Relaxed structures: R-3c Ba3W2O9(11-23) on R-3c LaAlO3(11-20)

1 cell of Ba3W2O9(11-23) on 3 of LaAlO3(11-20), with [01-1-1] along [2-201]; the film is strained by +2.6% and −1.4% in the plane and −0.2% along its normal. The learned potential PET-MAD placed the film on the substrate, for up to three pairs of terminations. DFT then relaxed up to 6 Å on each side of the interface, with the rest of the substrate held and the rest of the film rigid, and the same atoms of each slab alone.

The interface (42 Al, 36 Ba, 42 La, 234 O and 24 W atoms), relaxed in r2SCAN+rVV10:
378
Lattice="-0.0204 7.5582 0 -16.0182 0 0 0 0 53.76" pbc="T T F"
O -12.358 0.018 6.767
O -7.018 0.018 6.767
O -1.679 0.018 6.767
O -14.356 3.761 6.763
O -9.016 3.761 6.763
O -3.677 3.761 6.763
La -13.356 1.891 7.731
La -8.016 1.891 7.731
La -2.677 1.891 7.731
O -16.031 5.671 7.67
La -13.365 5.672 7.69
O -10.692 5.671 7.67
La -8.026 5.672 7.69
O -5.353 5.671 7.67
La -2.687 5.672 7.69
O -10.684 1.888 7.795
O -5.345 1.888 7.795
O -0.005 1.888 7.795
Al -15.818 3.797 7.856
Al -10.479 3.797 7.856
Al -5.139 3.797 7.856
Al -10.912 7.542 7.857
Al -5.572 7.542 7.857
Al -0.233 7.542 7.857
O -12.127 3.825 8.867
O -6.788 3.825 8.867
O -1.448 3.825 8.867
O -14.604 7.513 8.876
O -9.264 7.513 8.876
O -3.925 7.513 8.876
O -14.841 3.83 9.366
O -9.502 3.83 9.366
O -4.162 3.83 9.366
O -11.889 7.504 9.366
O -6.55 7.504 9.366
O -1.21 7.504 9.366
O -13.352 1.89 10.35
O -8.012 1.89 10.35
O -2.673 1.89 10.35
Al -13.351 0.007 10.454
Al -8.012 0.007 10.454
Al -2.672 0.007 10.454
La -10.684 1.89 10.457
La -5.344 1.89 10.457
La -0.005 1.89 10.457
Al -13.357 3.771 10.453
Al -8.017 3.771 10.453
Al -2.678 3.771 10.453
O -13.364 5.668 10.545
La -10.693 5.671 10.477
O -8.025 5.668 10.545
La -5.354 5.671 10.477
O -2.686 5.668 10.545
La -0.015 5.671 10.477
O -14.799 0.08 11.67
O -9.459 0.08 11.67
O -4.12 0.08 11.67
O -11.908 3.7 11.668
O -6.569 3.7 11.668
O -1.229 3.7 11.668
O -12.145 0.086 11.935
O -6.806 0.086 11.935
O -1.466 0.086 11.935
O -14.563 3.691 11.936
O -9.224 3.691 11.936
O -3.884 3.691 11.936
O -10.694 5.669 12.98
O -5.355 5.669 12.98
O -0.015 5.669 12.98
Al -10.679 0 13.131
Al -5.339 0 13.131
Al 0 0 13.131
La -13.354 1.89 13.131
La -8.014 1.89 13.131
La -2.675 1.89 13.131
Al -10.689 3.779 13.131
Al -5.35 3.779 13.131
Al -0.01 3.779 13.131
La -13.364 5.669 13.131
La -8.024 5.669 13.131
La -2.685 5.669 13.131
O -10.684 1.89 13.281
O -5.345 1.89 13.281
O -0.005 1.89 13.281
O -12.099 3.885 14.393
O -6.76 3.885 14.393
O -1.42 3.885 14.393
O -14.628 7.452 14.393
O -9.289 7.452 14.393
O -3.95 7.452 14.393
O -14.769 3.885 14.544
O -9.43 3.885 14.544
O -4.09 3.885 14.544
O -11.959 7.452 14.544
O -6.619 7.452 14.544
O -1.28 7.452 14.544
O -13.354 1.89 15.655
O -8.014 1.89 15.655
O -2.675 1.89 15.655
Al -13.349 0 15.806
Al -8.009 0 15.806
Al -2.67 0 15.806
La -10.684 1.89 15.806
La -5.345 1.89 15.806
La -0.005 1.89 15.806
Al -13.359 3.779 15.806
Al -8.019 3.779 15.806
Al -2.68 3.779 15.806
La -10.694 5.669 15.806
La -5.355 5.669 15.806
La -0.015 5.669 15.806
O -13.364 5.669 15.956
O -8.024 5.669 15.956
O -2.685 5.669 15.956
O -14.759 0.106 17.068
O -9.419 0.106 17.068
O -4.08 0.106 17.068
O -11.948 3.673 17.068
O -6.609 3.673 17.068
O -1.27 3.673 17.068
O -12.089 0.106 17.218
O -6.75 0.106 17.218
O -1.41 0.106 17.218
O -14.618 3.673 17.218
O -9.279 3.673 17.218
O -3.939 3.673 17.218
O -10.694 5.669 18.33
O -5.355 5.669 18.33
O -0.015 5.669 18.33
Al -10.679 0 18.481
Al -5.339 0 18.481
Al 0 0 18.481
La -13.354 1.89 18.481
La -8.014 1.89 18.481
La -2.675 1.89 18.481
Al -10.689 3.779 18.481
Al -5.35 3.779 18.481
Al -0.01 3.779 18.481
La -13.364 5.669 18.481
La -8.024 5.669 18.481
La -2.685 5.669 18.481
O -10.684 1.89 18.631
O -5.345 1.89 18.631
O -0.005 1.89 18.631
O -12.144 3.859 19.68
O -6.794 3.882 19.723
O -1.466 3.905 19.7
O -14.593 7.488 19.694
O -9.26 7.463 19.712
O -3.928 7.45 19.73
O -14.801 3.833 19.943
O -9.457 3.882 19.949
O -1.263 7.436 19.932
O -11.937 7.473 19.913
O -6.608 7.49 19.932
O -4.123 3.857 19.955
O -2.634 1.882 20.988
La -0.05 1.849 21.132
O -13.313 1.886 21.095
La -10.679 1.907 21.137
O -8.042 1.903 21.056
La -10.673 5.702 21.136
La -5.348 5.686 21.137
La -0.026 5.665 21.145
Al -13.376 7.529 21.133
Al -8.008 0.024 21.171
Al -2.692 0.003 21.206
La -5.321 1.894 21.192
Al -13.336 3.788 21.151
Al -7.986 3.789 21.194
Al -2.695 3.761 21.185
O -13.396 5.658 21.233
O -7.999 5.684 21.311
O -2.747 5.658 21.356
O -14.825 0.06 22.3
O -9.479 0.078 22.33
O -1.23 3.693 22.281
O -11.811 3.815 22.258
O -4.123 0.214 22.394
O -6.538 3.63 22.403
O -12.144 7.522 22.632
O -6.795 0.147 22.722
O -1.446 0.058 22.674
O -14.539 3.712 22.714
O -9.19 3.733 22.715
O -3.845 3.539 22.795
O -5.267 5.664 23.442
La -13.539 1.737 23.735
Al -0.172 3.776 23.688
O -15.959 5.606 23.655
Al -10.561 0.001 23.825
O -10.766 1.893 23.838
Al -10.704 3.849 23.769
La -13.304 5.659 23.81
La -7.972 5.796 23.836
O -15.993 1.906 23.861
La -7.952 1.965 23.901
Al -5.371 3.806 23.933
O -10.598 5.691 23.877
La -2.719 5.664 23.905
Al -15.961 7.465 23.86
Al -5.263 7.509 23.922
La -2.597 1.827 24.044
O -5.442 1.878 24.273
O -12.201 3.676 24.805
O -9.028 0.124 24.945
O -14.409 7.345 24.859
O -6.919 4.027 25.039
O -3.755 7.51 24.979
O -1.371 3.913 25.051
O -11.671 0.256 25.343
O -1.229 7.414 25.321
O -6.274 6.747 25.488
O -9.866 3.348 25.586
O -4.482 4.436 25.564
W -11.342 2.087 25.839
O -13.059 2.177 26.369
O -15.513 1.36 26.576
W -6.074 5.153 26.611
W -0.913 0.441 27.034
Ba -10.104 6.4 27.007
Ba -4.819 1.122 27.065
O -2.07 1.983 27.079
Ba -15.322 3.834 27.068
O -12.737 5.012 27.217
O -7.814 5.32 27.202
O -10.685 1.535 27.447
Ba -13.62 0.02 27.638
O -5.934 3.567 27.65
Ba -2.817 4.855 27.578
O -0.319 6.345 27.626
Ba -8.432 2.827 27.721
O -5.093 6.074 27.853
O -2.374 0.103 28.603
O -10.555 4.077 28.778
O -0.15 1.187 28.929
O -13.107 2.736 28.933
W -12.35 4.377 28.861
O -1.103 3.596 29.207
W -1.923 1.954 29.318
O -3.676 2.46 29.277
O -9.01 0.07 29.405
O -6.422 1.243 29.358
O -11.856 6.327 29.426
O -14.157 5.181 29.477
Ba -5.783 3.918 30.303
Ba -0.528 6.535 30.416
O -13.87 0.188 30.505
W -7.688 0.639 30.486
Ba -11.181 1.524 30.511
O -3.244 5.27 30.524
O -8.49 2.573 30.565
O -12.236 4.284 30.922
O -1.787 1.449 31.036
Ba -14.957 2.854 30.99
W -13.177 6.171 30.993
O -6.981 6.614 31.007
Ba -4.303 0.256 31.123
Ba -9.709 5.362 31.117
O -8.986 0.584 32.1
O -6.654 1.62 32.083
O -14.401 5.442 32.111
O -11.821 6.653 32.09
O -3.796 3.062 32.202
O -1.177 4.228 32.178
W -2.933 4.661 32.205
W -8.415 2.51 32.677
O -10.171 2.94 32.705
O -7.555 4.111 32.682
O -15.547 0.517 32.794
O -12.968 1.727 32.774
O -4.696 5.551 32.801
O -2.36 6.585 32.783
O -4.358 0.491 33.839
Ba -7.099 6.922 33.842
W -14.219 1.042 33.906
Ba -1.711 1.844 33.893
Ba -12.427 4.301 33.859
O -9.749 5.627 33.923
O -15.051 2.939 33.998
O -2.852 4.575 34.286
O -8.158 1.889 34.362
Ba -5.482 3.223 34.433
Ba -0.18 5.676 34.402
W -3.686 6.47 34.378
O -13.543 7.023 34.446
Ba -10.808 0.606 34.45
O -15.541 0.929 35.5
O -13.208 1.966 35.483
O -4.937 5.787 35.511
O -2.357 6.999 35.49
O -10.35 3.408 35.602
O -7.731 4.574 35.578
W -9.487 5.007 35.605
W -14.97 2.855 36.077
O -0.708 3.285 36.104
O -14.109 4.456 36.082
O -6.084 0.862 36.194
O -3.505 2.072 36.174
O -11.251 5.897 36.201
O -8.915 6.93 36.183
O -10.913 0.837 37.239
Ba -13.654 7.268 37.242
W -4.756 1.387 37.306
Ba -8.266 2.189 37.293
Ba -2.964 4.646 37.259
O -0.285 5.972 37.323
O -5.587 3.284 37.398
O -9.407 4.921 37.686
O -14.712 2.234 37.762
Ba -12.037 3.568 37.834
Ba -6.734 6.021 37.802
W -10.241 6.816 37.778
O -4.079 7.368 37.846
Ba -1.345 0.952 37.85
O -6.077 1.275 38.9
O -3.745 2.311 38.883
O -11.492 6.133 38.911
O -8.912 7.344 38.89
O -0.887 3.753 39.002
O -14.286 4.919 38.978
W -0.024 5.352 39.005
W -5.506 3.201 39.477
O -7.263 3.631 39.504
O -4.646 4.801 39.482
O -12.638 1.208 39.594
O -10.059 2.418 39.574
O -1.787 6.242 39.601
O -15.47 7.276 39.583
Ba -4.136 0.07 40.628
O -1.5 1.158 40.655
W -11.312 1.741 40.7
Ba -9.472 4.97 40.657
O -6.845 6.359 40.741
O -12.122 3.657 40.848
Ba -14.829 2.565 40.873
O -15.912 5.269 41.08
Ba -13.25 6.341 41.147
O -10.586 0.162 41.224
O -5.241 2.576 41.154
Ba -2.552 3.869 41.183
W -0.757 7.165 41.182
Ba -7.878 1.328 41.305
O -15.418 0.135 42.258
O -12.548 1.659 42.321
O -10.222 2.666 42.254
O -4.783 5.289 42.367
W -6.532 5.799 42.433
O -1.959 6.434 42.353
O -7.413 4.2 42.475
O -0.731 2.957 42.818
O -5.933 0.134 42.935
W -11.955 3.525 42.941
O -11.115 5.144 42.933
O -13.703 4.031 43.081
O -8.289 6.689 43.082
O -3.14 1.674 43.211
Ba -10.512 0.401 43.917
Ba -5.235 2.897 43.905
Ba -15.864 5.35 44.043
O -7.897 1.645 44.183
W -1.694 2.414 44.289
O -13.395 6.929 44.35
Ba -3.629 6.855 44.416
O -6.402 5.728 44.506
O -11.599 2.888 44.601
W -7.125 0.055 44.718
O -2.855 3.795 44.707
Ba -8.999 4.558 44.689
O -1.479 0.758 45.033
O -0.341 3.171 45.371
O -5.699 0.694 45.595
Ba -14.134 2.117 45.553
O -11.155 5.924 45.828
O -8.429 7.01 45.789
W -12.905 6.23 45.926
O -13.902 4.769 46.165
O -13.271 0.007 47.024

The strained slab of R-3c Ba3W2O9(11-23) alone (36 Ba, 108 O and 24 W atoms), relaxed in r2SCAN+rVV10:
168
Lattice="-0.0204 7.5582 0 -16.0182 0 0 0 0 35.84" pbc="T T F"
O -11.184 0.349 6.735
O -10.562 3.112 7.655
W -11.569 1.653 7.867
O -0.038 0.855 7.963
O -13.321 1.954 7.958
Ba -10.352 5.785 8.247
O -2.744 7.197 8.161
O -8.135 4.729 8.438
O -6.968 7.13 8.744
O -5.598 4.113 9.039
W -1.311 0.28 9.054
Ba -15.474 3.353 9.066
O -12.888 4.978 9.167
Ba -4.812 1.04 9.336
O -2.053 2.156 9.263
O -11.098 0.912 9.432
W -6.758 5.476 9.497
O -0.571 6.255 9.629
Ba -8.626 2.554 9.749
Ba -3.211 5.002 9.875
Ba -13.963 7.496 9.86
O -5.326 6.21 10.593
O -0.173 1.204 10.691
O -10.778 3.863 10.692
O -2.525 0.201 10.836
O -13.359 2.721 10.835
W -12.532 4.347 10.829
O -7.714 4.921 10.968
W -1.929 2.089 11.341
O -1.048 3.686 11.296
O -6.494 1.437 11.42
O -3.673 2.61 11.392
O -11.937 6.217 11.448
O -9.03 0.169 11.502
O -14.26 5.202 11.509
O -13.874 0.155 12.548
Ba -0.58 6.554 12.484
W -7.701 0.709 12.58
Ba -11.233 1.538 12.629
Ba -5.901 4.035 12.595
O -3.214 5.306 12.613
O -8.563 2.605 12.683
O -12.359 4.218 12.923
Ba -9.644 5.317 12.918
O -1.623 1.528 13.034
Ba -4.308 0.269 13.144
Ba -15.012 2.902 13.119
W -13.163 6.136 13.071
O -6.961 6.721 13.12
O -9.002 0.603 14.183
O -6.67 1.64 14.167
O -14.417 5.461 14.194
O -11.838 6.673 14.174
O -3.812 3.082 14.285
O -1.193 4.248 14.261
W -2.949 4.681 14.289
W -8.431 2.529 14.76
O -10.188 2.959 14.788
O -7.571 4.13 14.765
O -15.564 0.536 14.877
O -12.985 1.747 14.858
O -4.713 5.571 14.884
O -2.377 6.604 14.867
O -4.375 0.511 15.922
Ba -12.444 4.321 15.943
Ba -7.116 6.942 15.925
W -14.236 1.061 15.989
Ba -1.728 1.863 15.977
O -9.766 5.646 16.007
O -15.068 2.958 16.082
O -8.174 1.908 16.445
O -2.869 4.595 16.369
Ba -10.825 0.626 16.534
Ba -5.498 3.242 16.517
Ba -0.196 5.696 16.485
W -3.703 6.49 16.462
O -13.559 7.043 16.529
O -15.557 0.949 17.583
O -13.225 1.985 17.567
O -4.954 5.807 17.594
O -2.374 7.018 17.574
O -10.367 3.428 17.685
O -7.748 4.593 17.661
W -9.504 5.027 17.689
W -14.986 2.875 18.16
O -0.725 3.305 18.188
O -14.126 4.476 18.165
O -6.1 0.882 18.277
O -3.521 2.092 18.258
O -11.267 5.917 18.284
O -8.932 6.95 18.266
O -10.929 0.856 19.322
Ba -2.98 4.666 19.343
Ba -13.67 7.287 19.325
W -4.772 1.407 19.389
Ba -8.282 2.209 19.377
O -0.302 5.992 19.407
O -5.604 3.304 19.482
O -14.729 2.254 19.845
O -9.424 4.94 19.769
Ba -1.361 0.971 19.934
Ba -12.053 3.588 19.917
Ba -6.751 6.041 19.885
W -10.258 6.835 19.862
O -4.096 7.388 19.929
O -6.094 1.294 20.983
O -3.761 2.331 20.966
O -11.508 6.152 20.994
O -8.929 7.364 20.974
O -0.903 3.773 21.085
O -14.303 4.939 21.061
W -0.04 5.372 21.089
W -5.523 3.22 21.56
O -7.279 3.65 21.588
O -4.662 4.821 21.565
O -12.655 1.228 21.677
O -10.076 2.438 21.658
O -1.804 6.262 21.684
O -15.486 7.295 21.666
Ba -4.152 0.089 22.712
O -1.516 1.178 22.738
Ba -9.488 4.99 22.74
W -11.329 1.761 22.784
O -6.861 6.379 22.825
O -12.138 3.676 22.931
Ba -14.845 2.585 22.956
O -5.258 2.596 23.238
O -15.929 5.288 23.163
Ba -13.267 6.361 23.231
O -10.602 0.182 23.307
Ba -2.568 3.889 23.266
W -0.774 7.185 23.266
Ba -7.894 1.347 23.389
O -15.435 0.154 24.341
O -10.239 2.686 24.338
O -12.565 1.678 24.404
O -1.975 6.453 24.437
O -4.8 5.309 24.451
W -6.548 5.818 24.517
O -7.429 4.22 24.559
O -0.748 2.976 24.902
O -5.949 0.154 25.018
W -11.972 3.545 25.025
O -11.132 5.164 25.017
O -13.719 4.051 25.165
O -8.305 6.708 25.165
O -3.157 1.694 25.295
Ba -10.528 0.42 26
Ba -5.251 2.916 25.988
Ba -15.88 5.37 26.127
O -7.913 1.664 26.267
W -1.711 2.433 26.372
O -13.411 6.949 26.434
Ba -3.646 6.874 26.5
O -6.419 5.747 26.59
O -11.615 2.907 26.685
W -7.142 0.075 26.802
O -2.872 3.815 26.79
Ba -9.016 4.578 26.772
O -1.496 0.778 27.117
O -0.358 3.191 27.455
Ba -14.151 2.136 27.637
O -5.716 0.714 27.678
O -11.172 5.944 27.911
O -8.446 7.029 27.872
W -12.922 6.249 28.009
O -13.919 4.789 28.248
O -13.288 0.027 29.107

The interface (42 Al, 36 Ba, 42 La, 234 O and 24 W atoms), relaxed in r2SCAN+rVV10:
378
Lattice="-0.0204 7.5582 0 -16.0182 0 0 0 0 53.76" pbc="T T F"
O -14.329 0.021 6.737
O -8.99 0.021 6.737
O -3.65 0.021 6.737
O -12.383 3.759 6.739
O -7.043 3.759 6.739
O -1.704 3.759 6.739
O -10.694 5.668 7.633
O -5.355 5.668 7.633
O -0.015 5.668 7.633
La -13.353 1.893 7.723
La -8.014 1.893 7.723
La -2.674 1.893 7.723
La -13.364 5.67 7.678
La -8.025 5.67 7.678
La -2.686 5.67 7.678
O -16.022 1.89 7.765
O -10.682 1.89 7.765
O -5.343 1.89 7.765
Al -10.908 3.799 7.827
Al -5.569 3.799 7.827
Al -0.229 3.799 7.827
Al -15.819 7.539 7.827
Al -10.48 7.539 7.827
Al -5.14 7.539 7.827
O -14.614 3.832 8.892
O -9.275 3.832 8.892
O -3.936 3.832 8.892
O -12.113 7.505 8.887
O -6.774 7.505 8.887
O -1.435 7.505 8.887
O -11.898 3.844 9.316
O -6.558 3.844 9.316
O -1.219 3.844 9.316
O -14.83 7.489 9.315
O -9.491 7.489 9.315
O -4.151 7.489 9.315
O -13.353 1.889 10.325
O -8.014 1.889 10.325
O -2.675 1.889 10.325
Al -13.364 0.007 10.441
Al -8.024 0.007 10.441
Al -2.685 0.007 10.441
La -10.685 1.892 10.447
La -5.345 1.892 10.447
La -0.006 1.892 10.447
Al -13.344 3.772 10.443
Al -8.004 3.772 10.443
Al -2.665 3.772 10.443
O -13.362 5.67 10.547
La -10.695 5.67 10.461
O -8.023 5.67 10.547
La -5.355 5.67 10.461
O -2.683 5.67 10.547
La -0.016 5.67 10.461
O -11.974 0.082 11.735
O -6.634 0.082 11.735
O -1.295 0.082 11.735
O -14.732 3.697 11.738
O -9.393 3.697 11.738
O -4.053 3.697 11.738
O -14.631 0.105 11.845
O -9.291 0.105 11.845
O -3.952 0.105 11.845
O -12.075 3.671 11.844
O -6.736 3.671 11.844
O -1.396 3.671 11.844
O -10.694 5.669 12.969
O -5.355 5.669 12.969
O -0.015 5.669 12.969
Al -10.679 0 13.12
Al -5.339 0 13.12
Al 0 0 13.12
La -13.354 1.89 13.12
La -8.014 1.89 13.12
La -2.675 1.89 13.12
Al -10.689 3.779 13.12
Al -5.35 3.779 13.12
Al -0.01 3.779 13.12
La -13.364 5.669 13.12
La -8.024 5.669 13.12
La -2.685 5.669 13.12
O -10.684 1.89 13.27
O -5.345 1.89 13.27
O -0.005 1.89 13.27
O -12.099 3.885 14.382
O -6.76 3.885 14.382
O -1.42 3.885 14.382
O -14.628 7.452 14.382
O -9.289 7.452 14.382
O -3.95 7.452 14.382
O -14.769 3.885 14.532
O -9.43 3.885 14.532
O -4.09 3.885 14.532
O -11.959 7.452 14.532
O -6.619 7.452 14.532
O -1.28 7.452 14.532
O -13.354 1.89 15.644
O -8.014 1.89 15.644
O -2.675 1.89 15.644
Al -13.349 0 15.795
Al -8.009 0 15.795
Al -2.67 0 15.795
La -10.684 1.89 15.795
La -5.345 1.89 15.795
La -0.005 1.89 15.795
Al -13.359 3.779 15.795
Al -8.019 3.779 15.795
Al -2.68 3.779 15.795
La -10.694 5.669 15.795
La -5.355 5.669 15.795
La -0.015 5.669 15.795
O -13.364 5.669 15.945
O -8.024 5.669 15.945
O -2.685 5.669 15.945
O -14.759 0.106 17.057
O -9.419 0.106 17.057
O -4.08 0.106 17.057
O -11.948 3.673 17.057
O -6.609 3.673 17.057
O -1.27 3.673 17.057
O -12.089 0.106 17.207
O -6.75 0.106 17.207
O -1.41 0.106 17.207
O -14.618 3.673 17.207
O -9.279 3.673 17.207
O -3.939 3.673 17.207
O -10.694 5.669 18.319
O -5.355 5.669 18.319
O -0.015 5.669 18.319
Al -10.679 0 18.469
Al -5.339 0 18.469
Al 0 0 18.469
La -13.354 1.89 18.469
La -8.014 1.89 18.469
La -2.675 1.89 18.469
Al -10.689 3.779 18.469
Al -5.35 3.779 18.469
Al -0.01 3.779 18.469
La -13.364 5.669 18.469
La -8.024 5.669 18.469
La -2.685 5.669 18.469
O -10.684 1.89 18.62
O -5.345 1.89 18.62
O -0.005 1.89 18.62
O -12.088 7.443 19.746
O -6.744 7.444 19.742
O -12.012 3.849 19.833
O -14.681 3.897 19.804
O -9.341 3.891 19.78
O -6.671 3.87 19.826
O -3.989 3.881 19.777
O -9.402 7.472 19.85
O -4.054 7.484 19.849
O -1.389 7.456 19.772
O -1.314 3.872 19.867
O -14.741 7.44 19.861
O -13.398 1.884 21.036
O -8.036 1.898 21.025
Al -7.968 0.009 21.142
La -10.671 1.915 21.12
La -5.304 1.937 21.125
O -2.643 1.908 21.053
Al -8.042 3.783 21.135
La -10.713 5.655 21.107
La -5.355 5.689 21.136
Al -13.366 7.542 21.145
Al -2.636 0 21.161
La -0.015 1.902 21.188
Al -13.392 3.766 21.168
Al -2.704 3.796 21.177
La -16.022 5.634 21.189
O -13.329 5.644 21.305
O -8.021 5.676 21.261
O -2.684 5.667 21.269
O -11.895 0.112 22.248
O -1.203 0.007 22.335
O -6.485 0.145 22.257
O -4.14 3.758 22.345
O -14.786 3.703 22.428
O -9.467 3.712 22.36
O -3.856 0.101 22.643
O -12.085 3.644 22.631
O -6.793 3.72 22.606
O -14.557 0.012 22.686
O -9.212 0.065 22.663
O -1.414 3.746 22.752
Al -10.876 0.028 23.675
Al -5.357 0.138 23.727
La -8.215 5.57 23.742
O -10.685 5.714 23.657
O -5.433 5.715 23.734
La -7.954 1.927 23.834
Al -5.249 3.797 23.825
Al -0.172 7.522 23.779
O -15.975 1.796 23.915
La -13.36 1.91 23.855
O -5.318 1.959 23.942
Al -10.586 3.676 23.896
La -13.296 5.592 23.852
O -15.855 5.672 23.936
La -2.683 5.676 23.855
O -10.578 1.803 23.966
La -2.631 1.924 24.037
Al -15.897 3.709 24.012
O -6.899 7.48 24.748
O -12.273 0.058 24.873
O -9.044 3.683 24.91
O -3.766 3.95 24.933
O -1.528 7.312 24.989
O -14.39 3.746 25.064
O -11.857 3.929 25.338
O -6.363 4.208 25.382
O -4.513 7.247 25.425
O -0.952 3.616 25.732
W -5.969 6.016 25.831
O -2.612 1.796 26.382
O -10.129 5.602 26.355
O -7.594 6.204 26.548
O -15.828 0.958 26.878
Ba -15.472 5.585 26.884
W -11.506 4.707 26.974
O -12.764 6.11 27.041
Ba -9.963 0.489 27.108
Ba -4.715 2.972 27.119
O -7.361 1.56 27.202
W -0.942 2.31 27.159
O -5.168 5.601 27.412
Ba -2.999 7.069 27.544
O -10.915 3.083 27.677
Ba -8.306 4.09 27.651
Ba -13.575 1.923 27.845
O -15.827 3.354 28.18
O -1.846 1.747 28.69
O -12.996 4.37 28.735
O -5.186 0.646 28.767
O -10.767 5.571 28.776
W -6.972 0.99 28.873
O -7.754 6.926 29.015
O -11.787 0.364 29.074
W -12.601 6.264 29.24
O -14.343 6.806 29.194
O -1.117 5.702 29.281
O -6.448 2.959 29.4
O -3.598 4.318 29.438
O -8.757 1.831 29.485
Ba -0.46 0.678 30.526
O -13.849 2.013 30.535
Ba -11.088 3.353 30.468
O -8.474 4.409 30.476
W -2.284 4.984 30.472
Ba -5.763 5.777 30.523
O -3.116 6.866 30.608
O -6.817 0.979 30.944
Ba -4.223 2.054 31.032
W -7.725 2.854 30.999
O -1.473 3.462 31.032
Ba -14.935 4.541 31.047
O -12.371 5.832 30.969
Ba -9.601 7.141 31.002
O -8.975 2.177 32.119
O -6.395 3.389 32.098
O -3.58 4.877 32.108
O -1.248 5.914 32.091
O -11.769 0.963 32.186
W -13.525 1.397 32.213
O -14.408 7.356 32.21
O -2.129 0.846 32.689
W -3.009 6.803 32.685
O -4.766 7.233 32.712
O -15.288 2.287 32.809
O -12.953 3.32 32.791
O -10.142 4.81 32.801
O -7.563 6.021 32.782
Ba -1.673 3.657 33.849
O -14.971 4.785 33.846
Ba -7.001 1.036 33.867
O -4.323 2.362 33.931
W -8.814 5.335 33.913
Ba -12.324 6.137 33.901
O -9.646 7.232 34.006
O -13.445 1.31 34.294
Ba -10.772 2.411 34.41
W -14.279 3.206 34.386
O -2.752 6.182 34.369
Ba -0.076 7.516 34.441
O -8.117 3.758 34.453
Ba -5.403 4.9 34.458
O -15.529 2.522 35.519
O -12.95 3.734 35.498
O -10.135 5.223 35.508
O -7.803 6.259 35.491
O -4.925 0.143 35.609
O -2.306 1.309 35.585
W -4.061 1.742 35.613
O -11.3 0.021 36.112
O -8.683 1.191 36.09
W -9.564 7.149 36.084
O -5.825 2.632 36.209
O -3.489 3.665 36.191
O -0.678 5.156 36.202
O -14.117 6.366 36.182
Ba -8.228 4.003 37.249
O -5.507 5.13 37.246
Ba -13.556 1.382 37.267
O -10.878 2.708 37.331
W -15.368 5.681 37.313
Ba -2.86 6.483 37.301
O -0.162 0.02 37.406
O -3.981 1.656 37.694
Ba -6.611 0.303 37.841
Ba -1.308 2.757 37.81
W -4.815 3.551 37.786
O -9.307 6.528 37.769
O -14.671 4.104 37.853
Ba -11.957 5.245 37.858
O -6.066 2.868 38.919
O -3.486 4.08 38.898
O -0.671 5.568 38.907
O -14.357 6.605 38.891
O -11.479 0.489 39.01
O -8.86 1.654 38.986
W -10.616 2.088 39.013
O -1.837 0.366 39.512
O -15.238 1.537 39.489
W -0.101 7.494 39.484
O -12.379 2.978 39.608
O -10.044 4.011 39.591
O -7.233 5.501 39.601
O -4.654 6.712 39.582
Ba -14.748 4.363 40.636
Ba -4.046 1.706 40.664
O -1.419 3.095 40.749
O -12.112 5.452 40.663
W -5.907 6.035 40.708
O -6.696 0.392 40.856
Ba -9.423 6.859 40.88
O -10.486 2.004 41.088
Ba -13.144 0.604 41.19
Ba -7.824 3.077 41.155
W -11.35 3.9 41.19
O -5.18 4.456 41.231
O -15.854 6.87 41.162
Ba -2.472 5.621 41.313
O -10.013 4.428 42.266
O -7.143 5.952 42.328
O -4.817 6.96 42.262
O -15.375 2.025 42.375
W -1.106 2.534 42.441
O -12.551 3.169 42.361
O -1.987 0.936 42.483
O -11.344 7.25 42.826
W -6.529 0.261 42.949
O -5.689 1.88 42.941
O -0.527 4.428 42.943
O -8.277 0.766 43.089
O -2.863 3.424 43.089
O -13.753 5.968 43.219
Ba -5.106 4.694 43.925
Ba -15.847 7.19 43.913
Ba -10.438 2.085 44.051
O -2.491 5.938 44.191
W -12.307 6.707 44.296
Ba -14.221 3.59 44.424
O -7.969 3.664 44.358
O -0.976 2.463 44.514
O -6.193 7.181 44.609
O -13.447 0.531 44.714
Ba -3.573 1.293 44.696
W -1.72 4.349 44.726
O -12.092 5.052 45.041
O -10.954 7.465 45.379
O -0.293 4.988 45.602
Ba -8.729 6.41 45.561
O -5.73 2.66 45.835
O -3.003 3.745 45.796
W -7.479 2.965 45.933
O -8.476 1.504 46.172
O -7.866 4.301 47.031
